Relaxed crystal structures

HfZn2In (P4/mmm), relaxed in r2SCAN:
{"group": "P4/mmm", "cell": {"a": 4.177, "c": 4.063}, "sites": [["Hf", "1a", 0, 0, 0], ["Zn", "2e", 0, 0.5, 0.5], ["In", "1c", 0.5, 0.5, 0]]}

Zn2GaAl (P4/mmm), relaxed in r2SCAN:
{"group": "P4/mmm", "cell": {"a": 3.942, "c": 3.983}, "sites": [["Al", "1a", 0, 0, 0], ["Zn", "2e", 0, 0.5, 0.5], ["Ga", "1c", 0.5, 0.5, 0]]}

AgZn2Al (R3m), relaxed in r2SCAN:
{"group": "R3m", "cell": {"a": 2.876, "c": 25.984}, "sites": [["Ag", "3a", 0, 0, 0], ["Al", "3a", 0, 0, 0.752], ["Zn", "3a", 0, 0, 0.5016], ["Zn", "3a", 0, 0, 0.2483]]}

AgZn2Al (R-3m), relaxed in PBEsol:
{"group": "R-3m", "cell": {"a": 2.866, "c": 25.805}, "sites": [["Ag", "3a", 0, 0, 0], ["Zn", "6c", 0, 0, 0.2497], ["Al", "3b", 0, 0, 0.5]]}

AgZn2Al (P-6m2), relaxed in r2SCAN:
{"group": "P-6m2", "cell": {"a": 2.89, "c": 8.612}, "sites": [["Ag", "1a", 0, 0, 0], ["Al", "1b", 0, 0, 0.5], ["Zn", "2h", "1/3", "2/3", 0.2521]]}

CuZn2Al (P4mm), relaxed in PBEsol:
{"group": "P4mm", "cell": {"a": 2.727, "c": 7.38}, "sites": [["Cu", "1a", 0, 0, 0], ["Al", "1b", 0.5, 0.5, 0.2305], ["Zn", "1a", 0, 0, 0.5047], ["Zn", "1b", 0.5, 0.5, 0.7654]]}

AgCdZn2 (Cmcm), relaxed in r2SCAN:
{"group": "Cmcm", "cell": {"a": 5.813, "b": 10.083, "c": 4.519}, "sites": [["Cd", "4c", 0, 0.3361, 0.25], ["Ag", "4c", 0, 0.8396, 0.25], ["Zn", "8g", 0.2414, 0.0798, 0.25]]}

AgHgZn2 (Cmcm), relaxed in r2SCAN:
{"group": "Cmcm", "cell": {"a": 5.904, "b": 10.147, "c": 4.498}, "sites": [["Hg", "4c", 0, 0.3392, 0.25], ["Ag", "4c", 0, 0.846, 0.25], ["Zn", "8g", 0.2425, 0.0832, 0.25]]}

AuCdZn2 (Cmcm), relaxed in PBEsol:
{"group": "Cmcm", "cell": {"a": 5.828, "b": 9.925, "c": 4.478}, "sites": [["Cd", "4c", 0, 0.3412, 0.25], ["Au", "4c", 0, 0.8394, 0.25], ["Zn", "8g", 0.2361, 0.0837, 0.25]]}

AgCdZn2 (Pmn21), relaxed in r2SCAN:
{"group": "Pmn2_1", "cell": {"a": 4.484, "b": 5.099, "c": 5.803}, "sites": [["Cd", "2a", 0, 0.3514, 0], ["Zn", "2a", 0, 0.3053, 0.4973], ["Ag", "2a", 0, 0.8471, 0.2446], ["Zn", "2a", 0, 0.8363, 0.7505]]}

AgAuZn2 (I-4m2), relaxed in r2SCAN:
{"group": "I-4m2", "cell": {"a": 3.83, "c": 8.509}, "sites": [["Ag", "2a", 0, 0, 0], ["Au", "2c", 0, 0.5, 0.25], ["Zn", "2b", 0, 0, 0.5], ["Zn", "2d", 0, 0.5, 0.75]]}

AgAuZn2 (P21), relaxed in r2SCAN:
{"group": "P2_1", "cell": {"a": 5.017, "b": 5.081, "c": 4.995, "beta": 91.93}, "sites": [["Au", "2a", 0.1679, 0.145, 0.8944], ["Ag", "2a", 0.3572, 0.8503, 0.3984], ["Zn", "2a", 0.8574, 0.8399, 0.6019], ["Zn", "2a", 0.6742, 0.1432, 0.0991]]}

AgAuZn2 (P4/mmm), relaxed in r2SCAN:
{"group": "P4/mmm", "cell": {"a": 4.288, "c": 3.382}, "sites": [["Ag", "1a", 0, 0, 0], ["Zn", "2e", 0, 0.5, 0.5], ["Au", "1c", 0.5, 0.5, 0]]}
